Relaxed structures from a DFT study of the aqueous cleavage of the Si-H bond of SiH3-H by HF; 3 further explicit waters

They can include metastable forms and fragments. Learned potentials proposed many of the starting structures.

The reactants' complex (1 F, 11 H, 3 O and 1 Si atoms, singlet), relaxed in B3LYP-D4 in a continuum of water:
16
pbc="F F F"
Si 1.271 0.025 1.99
H 1.809 -0.702 0.816
F 0.264 -1.738 -1.754
O -1.481 1.301 -0.286
O -1.653 -1.368 -0.325
O 0.759 1.016 -1.858
H -0.088 -0.48 2.306
H 2.161 -0.197 3.157
H 1.207 1.476 1.69
H -1.684 -0.372 -0.244
H -0.676 1.328 -0.86
H -2.174 1.752 -0.794
H -1.501 -1.701 0.574
H -0.541 -1.622 -1.135
H 0.744 0.038 -1.876
H 1.584 1.245 -1.402

The products' complex (1 F, 11 H, 3 O and 1 Si atoms, singlet), relaxed in B3LYP-D4 in a continuum of water:
16
pbc="F F F"
Si 0.541 -0.61 -1.678
H -0.459 -2.705 1.174
F -0.117 -2.061 -2.219
O 0.291 1.953 1.374
O -1.769 0.127 1.455
O 1.497 1.299 -0.931
H 1.053 -1.059 -0.371
H -0.682 0.216 -1.682
H 1.514 -0.376 -2.762
H -0.437 1.288 1.45
H 1.081 1.591 -0.072
H -2.273 0.218 0.631
H 0.854 1.802 2.149
H -1.436 -0.786 1.434
H -1.055 -2.947 1.583
H 1.397 2.05 -1.537

An intermediate (1 F, 11 H, 3 O and 1 Si atoms, singlet), relaxed in B3LYP-D4 in a continuum of water:
16
pbc="F F F"
Si -0.381 1.064 1.462
H -0.624 2.367 0.622
F -0.061 -0.596 2.392
O 0.57 -2.195 0.47
O -0.126 1.359 -1.872
O 0.043 -1.202 -1.731
H -0.705 1.675 2.779
H 1.047 0.959 1.049
H -1.441 0.303 0.742
H 0.345 -1.61 1.255
H 1.521 -2.377 0.533
H 0.277 -1.601 -0.749
H 0.714 1.745 -2.172
H -0.338 1.83 -1.037
H -0.826 -1.548 -2.003
H -0.016 -0.174 -1.739
